Relaxed structures: Fd-3m HfW2(110) on P63/mmc V2AlC(0001)

2 cells of HfW2(110) on 11 of V2AlC(0001), with [001] along [5-4-10]; the film is strained by +2.1% and −4.2% in the plane and +0.7% along its normal. The learned potential PET-MAD placed the film on the substrate, for up to three pairs of terminations. DFT then relaxed up to 6 Å on each side of the interface, with the rest of the substrate held and the rest of the film rigid, and the same atoms of each slab alone.

The interface (22 Al, 22 C, 20 Hf, 44 V and 40 W atoms), relaxed in r2SCAN+rVV10:
148
Lattice="-1.4399 7.4818 0 -10.0791 -2.4939 0 0 0 38.4" pbc="T T F"
Al -10.078 -0.827 6.872
Al -7.198 -0.827 6.872
Al -4.318 -0.827 6.872
Al -8.638 1.667 6.872
Al -5.758 1.667 6.872
Al -2.878 1.667 6.872
Al -10.078 4.161 6.872
Al -7.198 4.161 6.872
Al -4.318 4.161 6.872
Al -1.438 4.161 6.872
Al -2.878 6.655 6.872
V -8.639 -1.661 9.076
V -10.078 0.833 9.076
V -7.199 0.833 9.076
V -4.319 0.833 9.076
V -1.439 0.833 9.076
V -8.639 3.327 9.076
V -5.759 3.327 9.076
V -2.879 3.327 9.076
V -7.199 5.821 9.076
V -4.319 5.821 9.076
V -1.439 5.821 9.076
C -8.639 0.004 10.199
C -5.759 0.004 10.199
C -2.88 0.004 10.199
C 0 0.004 10.199
C -10.079 2.497 10.199
C -7.199 2.497 10.199
C -4.319 2.497 10.199
C -1.44 2.497 10.199
C -8.639 4.991 10.199
C -5.759 4.991 10.199
C -2.88 4.991 10.199
V -10.079 -0.829 11.332
V -7.199 -0.829 11.332
V -4.319 -0.829 11.332
V -8.639 1.665 11.332
V -5.759 1.665 11.332
V -2.879 1.665 11.332
V -10.079 4.159 11.332
V -7.199 4.159 11.332
V -4.319 4.159 11.332
V -1.44 4.159 11.332
V -2.879 6.653 11.332
Al -8.639 -1.663 13.48
Al -10.079 0.831 13.48
Al -7.199 0.831 13.48
Al -4.32 0.831 13.48
Al -1.44 0.831 13.48
Al -8.639 3.325 13.48
Al -5.76 3.325 13.48
Al -2.88 3.325 13.48
Al -7.199 5.819 13.48
Al -4.32 5.819 13.48
Al -1.44 5.819 13.48
V -10.075 -0.858 15.63
V -7.189 -0.864 15.647
V -4.335 -0.826 15.648
V -8.66 1.635 15.611
V -5.735 1.632 15.607
V -2.878 1.678 15.617
V -10.082 4.162 15.649
V -7.197 4.173 15.637
V -4.339 4.181 15.623
V -1.442 4.177 15.619
V -2.875 6.674 15.631
C -8.666 -0.036 16.745
C -2.889 0.042 16.736
C -10.098 2.507 16.749
C -7.152 2.453 16.673
C -4.333 2.484 16.735
C -1.436 2.504 16.713
C -2.883 5.044 16.728
C -5.74 -0.029 16.796
C -11.496 4.986 16.796
C -8.631 4.981 16.805
C -5.781 5.004 16.784
V -7.218 0.792 17.797
V -8.561 3.253 17.787
V -2.932 3.407 17.8
V -8.624 -1.657 17.939
V -1.436 0.822 17.875
V -10.085 0.854 17.864
V -5.753 3.312 17.877
V -4.356 5.899 17.889
V -4.294 0.84 17.955
V -7.201 5.789 18.047
V -1.461 5.827 17.961
W -6.048 1.385 19.738
W -1.512 2.503 19.661
W -4.292 4.402 19.718
W -9.646 3.872 19.755
W -4.643 -0.761 20.622
W -2.16 -0.237 20.584
W -9.791 -1.897 20.73
W -7.186 -1.239 20.722
Hf -8.943 1.187 20.828
Hf -6.925 3.776 20.935
Hf -1.776 4.907 21.038
Hf -3.897 2.219 21.129
W -6.296 0.815 22.238
W -1.219 2.051 22.235
W -4.518 5.203 22.205
W -9.556 4.013 22.261
Hf -8.628 -0.701 23.524
Hf -7.208 5.536 23.535
Hf -2.16 6.766 23.542
Hf -3.582 0.481 23.566
W -10.425 1.777 23.592
W -7.914 2.406 23.575
W -5.401 3.028 23.604
W -2.868 3.635 23.606
W -6.294 0.84 24.929
W -1.254 2.087 24.929
W -9.533 3.958 24.928
W -4.493 5.204 24.928
W -9.713 -1.966 26.273
W -7.193 -1.342 26.274
W -4.674 -0.719 26.273
W -2.154 -0.095 26.274
Hf -8.992 1.151 26.274
Hf -3.953 2.398 26.274
Hf -6.834 3.647 26.274
Hf -1.795 4.894 26.274
W -6.296 0.847 27.602
W -1.256 2.094 27.602
W -9.529 3.951 27.603
W -4.49 5.198 27.603
Hf -8.634 -0.741 28.976
Hf -3.595 0.505 28.976
W -10.432 1.774 28.972
W -7.913 2.399 28.974
W -5.393 3.021 28.972
W -2.874 3.646 28.974
Hf -7.191 5.538 28.976
Hf -2.151 6.785 28.976
W -6.277 0.854 30.38
W -1.237 2.101 30.38
W -9.543 3.944 30.378
W -4.504 5.191 30.378
W -7.193 -1.336 31.517
W -2.153 -0.089 31.517
Hf -8.968 1.099 31.481
Hf -3.928 2.346 31.481
Hf -6.858 3.697 31.479
Hf -1.818 4.944 31.479
W -9.706 -1.96 31.606
W -4.666 -0.713 31.606

The strained slab of Fd-3m HfW2(110) alone (20 Hf and 40 W atoms), relaxed in r2SCAN+rVV10:
60
Lattice="-1.4399 7.4818 0 -10.0791 -2.4939 0 0 0 25.6" pbc="T T F"
W -6.368 1.019 6.852
W -1.327 2.266 6.852
W -9.465 3.83 6.852
W -4.425 5.076 6.852
W -9.716 -1.94 7.928
W -7.196 -1.317 7.935
W -4.677 -0.693 7.928
W -2.157 -0.07 7.935
Hf -9.004 1.178 8.073
Hf -3.965 2.425 8.073
Hf -6.828 3.67 8.073
Hf -1.789 4.917 8.073
W -6.294 0.862 9.335
W -1.254 2.109 9.335
W -9.539 3.986 9.335
W -4.499 5.233 9.335
Hf -8.628 -0.699 10.683
Hf -3.589 0.548 10.683
W -10.436 1.801 10.73
W -7.916 2.424 10.723
W -5.397 3.047 10.73
W -2.877 3.671 10.723
Hf -7.205 5.547 10.683
Hf -2.165 6.794 10.682
W -6.297 0.866 12.056
W -1.258 2.112 12.056
W -9.536 3.983 12.056
W -4.496 5.23 12.056
W -9.717 -1.941 13.401
W -7.196 -1.317 13.401
W -4.677 -0.694 13.401
W -2.157 -0.07 13.401
Hf -8.995 1.176 13.401
Hf -3.956 2.423 13.401
Hf -6.837 3.672 13.401
Hf -1.798 4.919 13.401
W -6.299 0.872 14.73
W -1.26 2.119 14.73
W -9.532 3.976 14.73
W -4.493 5.223 14.73
Hf -8.638 -0.716 16.104
Hf -3.598 0.531 16.104
W -10.436 1.799 16.1
W -7.916 2.424 16.102
W -5.396 3.046 16.1
W -2.877 3.671 16.102
Hf -7.194 5.564 16.103
Hf -2.155 6.811 16.103
W -6.28 0.879 17.507
W -1.24 2.126 17.507
W -9.546 3.969 17.505
W -4.507 5.216 17.505
W -7.196 -1.311 18.644
W -2.157 -0.064 18.644
Hf -8.971 1.124 18.608
Hf -3.932 2.371 18.608
Hf -6.861 3.722 18.606
Hf -1.822 4.969 18.606
W -9.709 -1.935 18.733
W -4.669 -0.688 18.733

The strained slab of Fd-3m HfW2(110) alone (20 Hf and 40 W atoms), relaxed in r2SCAN+rVV10:
60
Lattice="-1.4399 7.4818 0 -10.0791 -2.4939 0 0 0 25.6" pbc="T T F"
W -8.191 0.263 6.844
W -3.152 1.51 6.844
W -5.673 0.891 6.91
W -0.634 2.138 6.91
Hf -7.467 3.297 6.947
Hf -2.427 4.544 6.947
Hf -10.359 4.715 6.948
Hf -5.32 5.962 6.948
W -6.581 -1.284 8.116
W -1.541 -0.037 8.116
W -9.805 1.814 8.116
W -4.766 3.061 8.116
Hf -9.27 -0.96 9.48
Hf -4.23 0.287 9.48
Hf -7.116 1.49 9.481
Hf -2.077 2.736 9.481
W -8.913 4.005 9.49
W -6.394 4.629 9.474
W -3.874 5.252 9.49
W -1.354 5.876 9.474
W -6.573 -1.298 10.854
W -1.533 -0.051 10.854
W -9.814 1.827 10.854
W -4.774 3.074 10.854
W -8.193 0.264 12.198
W -5.673 0.888 12.199
W -3.154 1.511 12.198
W -0.634 2.135 12.199
Hf -7.473 3.381 12.199
Hf -10.354 4.63 12.199
Hf -2.433 4.628 12.199
Hf -5.314 5.877 12.199
W -6.574 -1.294 13.544
W -1.534 -0.047 13.544
W -9.813 1.823 13.544
W -4.773 3.07 13.544
Hf -9.278 -0.985 14.916
Hf -4.238 0.262 14.916
Hf -7.108 1.516 14.914
Hf -2.068 2.763 14.914
W -8.912 4.006 14.862
W -6.393 4.63 14.871
W -3.873 5.253 14.862
W -1.354 5.877 14.871
W -6.579 -1.301 16.254
W -1.539 -0.054 16.254
W -9.803 1.832 16.256
W -4.764 3.079 16.256
Hf -7.467 3.364 17.516
Hf -10.352 4.648 17.52
Hf -2.427 4.611 17.516
Hf -5.312 5.895 17.52
W -8.189 0.261 17.701
W -5.669 0.886 17.655
W -3.15 1.508 17.701
W -0.63 2.133 17.655
W -6.502 -1.473 18.734
W -1.462 -0.226 18.734
W -9.874 2.003 18.731
W -4.835 3.25 18.731

The interface (22 Al, 22 C, 20 Hf, 44 V and 40 W atoms), relaxed in r2SCAN+rVV10:
148
Lattice="-1.4399 7.4818 0 -10.0791 -2.4939 0 0 0 40.32" pbc="T T F"
Al -10.078 -0.827 7.43
Al -7.198 -0.827 7.43
Al -4.318 -0.827 7.43
Al -8.638 1.667 7.43
Al -5.758 1.667 7.43
Al -2.878 1.667 7.43
Al -10.078 4.161 7.43
Al -7.198 4.161 7.43
Al -4.318 4.161 7.43
Al -1.438 4.161 7.43
Al -2.878 6.655 7.43
V -8.639 -1.661 9.634
V -10.078 0.833 9.634
V -7.199 0.833 9.634
V -4.319 0.833 9.634
V -1.439 0.833 9.634
V -8.639 3.327 9.634
V -5.759 3.327 9.634
V -2.879 3.327 9.634
V -7.199 5.821 9.634
V -4.319 5.821 9.634
V -1.439 5.821 9.634
C -8.639 0.004 10.758
C -5.759 0.004 10.758
C -2.88 0.004 10.758
C 0 0.004 10.758
C -10.079 2.497 10.758
C -7.199 2.497 10.758
C -4.319 2.497 10.758
C -1.44 2.497 10.758
C -8.639 4.991 10.758
C -5.759 4.991 10.758
C -2.88 4.991 10.758
V -10.079 -0.829 11.89
V -7.199 -0.829 11.89
V -4.319 -0.829 11.89
V -8.639 1.665 11.89
V -5.759 1.665 11.89
V -2.879 1.665 11.89
V -10.079 4.159 11.89
V -7.199 4.159 11.89
V -4.319 4.159 11.89
V -1.44 4.159 11.89
V -2.879 6.653 11.89
Al -8.639 -1.663 14.038
Al -10.079 0.831 14.038
Al -7.199 0.831 14.038
Al -4.32 0.831 14.038
Al -1.44 0.831 14.038
Al -8.639 3.325 14.038
Al -5.76 3.325 14.038
Al -2.88 3.325 14.038
Al -7.199 5.819 14.038
Al -4.32 5.819 14.038
Al -1.44 5.819 14.038
V -2.899 1.653 16.137
V -10.069 -0.869 16.179
V -7.197 -0.875 16.217
V -4.328 -0.867 16.184
V -8.634 1.668 16.173
V -5.775 1.653 16.171
V -10.086 4.175 16.245
V -7.202 4.178 16.235
V -4.327 4.197 16.196
V -1.461 4.203 16.179
V -2.841 6.655 16.208
C -1.472 2.478 17.2
C -8.621 -0.017 17.291
C -5.77 -0.043 17.297
C -2.833 -0.002 17.253
C -10.093 2.521 17.322
C -7.196 2.471 17.307
C -4.331 2.505 17.252
C -10.075 -2.489 17.411
C -8.635 4.973 17.412
C -5.754 5.016 17.373
C -2.883 5.053 17.36
V -4.284 0.748 18.315
V -10.144 0.792 18.279
V -2.856 3.368 18.338
V -7.144 0.806 18.445
V -5.759 3.337 18.406
V -8.622 -1.642 18.536
V -1.457 0.9 18.45
V -8.625 3.254 18.452
V -4.337 5.903 18.465
V -7.208 5.826 18.626
V -1.417 5.832 18.609
W -4.119 2.292 20.074
W -8.968 1.245 20.167
W -4.921 -0.276 20.876
W -2.381 0.323 20.899
W -10.001 -1.405 20.95
W -7.418 -0.788 20.962
Hf -1.628 3.554 21.097
Hf -9.627 3.793 21.131
Hf -4.556 4.816 21.128
Hf -6.728 2.355 21.204
W -7.255 5.156 22.342
W -2.214 6.362 22.324
W -3.988 1.941 22.502
W -9.036 0.726 22.55
Hf -3.459 -0.825 23.727
Hf -1.294 1.649 23.74
Hf -8.511 -2.039 23.759
Hf -6.328 0.413 23.767
W -10.665 2.35 23.767
W -8.154 2.985 23.797
W -5.624 3.581 23.768
W -3.095 4.192 23.759
W -9.047 0.767 25.146
W -3.997 1.996 25.118
W -7.237 5.131 25.119
W -2.207 6.368 25.11
W -9.94 -1.427 26.477
W -7.421 -0.804 26.476
W -4.9 -0.18 26.477
W -2.381 0.443 26.476
Hf -6.7 2.313 26.477
Hf -9.581 3.562 26.477
Hf -1.66 3.559 26.477
Hf -4.541 4.809 26.477
W -9.039 0.758 27.813
W -4 2.005 27.813
W -7.239 5.123 27.817
W -2.2 6.37 27.817
Hf -8.493 -2.053 29.199
Hf -3.454 -0.806 29.199
Hf -6.328 0.416 29.175
Hf -1.288 1.663 29.175
W -10.675 2.338 29.162
W -8.136 2.962 29.163
W -5.635 3.585 29.162
W -3.097 4.209 29.163
W -9.021 0.77 30.469
W -3.981 2.017 30.469
W -7.252 5.125 30.619
W -2.213 6.372 30.619
W -9.944 -1.441 31.808
W -4.905 -0.194 31.808
Hf -6.674 2.239 31.759
Hf -9.593 3.502 31.76
Hf -1.635 3.486 31.759
Hf -4.553 4.749 31.76
W -7.397 -0.831 31.909
W -2.358 0.416 31.909
W -9.039 0.845 32.942
W -4 2.092 32.942

The strained slab of Fd-3m HfW2(110) alone (20 Hf and 40 W atoms), relaxed in r2SCAN+rVV10:
60
Lattice="-1.4399 7.4818 0 -10.0791 -2.4939 0 0 0 26.88" pbc="T T F"
W -9.074 0.849 6.921
W -4.034 2.096 6.921
W -7.41 -0.796 7.987
W -2.37 0.452 7.987
W -9.955 -1.377 8.062
W -4.915 -0.13 8.063
Hf -6.721 2.262 8.145
Hf -1.681 3.509 8.145
Hf -9.613 3.552 8.112
Hf -4.574 4.799 8.112
W -7.262 5.196 9.313
W -2.223 6.443 9.313
W -9.051 0.787 9.424
W -4.012 2.034 9.424
Hf -8.503 -2.01 10.71
Hf -3.464 -0.763 10.71
Hf -6.346 0.465 10.729
Hf -1.306 1.712 10.729
W -10.685 2.372 10.733
W -8.161 2.984 10.74
W -5.646 3.619 10.733
W -3.121 4.231 10.74
W -9.046 0.797 12.098
W -4.007 2.044 12.098
W -7.253 5.175 12.084
W -2.213 6.421 12.084
W -9.95 -1.376 13.44
W -7.431 -0.753 13.439
W -4.911 -0.129 13.44
W -2.392 0.494 13.439
Hf -6.71 2.364 13.44
Hf -9.591 3.613 13.44
Hf -1.671 3.611 13.44
Hf -4.552 4.86 13.44
W -9.05 0.809 14.776
W -4.01 2.056 14.776
W -7.25 5.174 14.78
W -2.211 6.421 14.78
Hf -6.338 0.468 16.138
Hf -1.299 1.715 16.138
W -10.685 2.39 16.125
W -8.147 3.014 16.126
W -5.646 3.637 16.125
W -3.107 4.261 16.126
Hf -8.504 -2.002 16.162
Hf -3.465 -0.755 16.162
W -9.031 0.822 17.432
W -3.992 2.069 17.432
W -7.263 5.176 17.582
W -2.223 6.423 17.582
Hf -6.685 2.29 18.723
Hf -1.646 3.537 18.723
Hf -9.603 3.554 18.723
Hf -4.564 4.801 18.723
W -9.955 -1.39 18.771
W -4.915 -0.143 18.771
W -7.408 -0.779 18.872
W -2.369 0.468 18.872
W -9.05 0.896 19.905
W -4.01 2.143 19.905
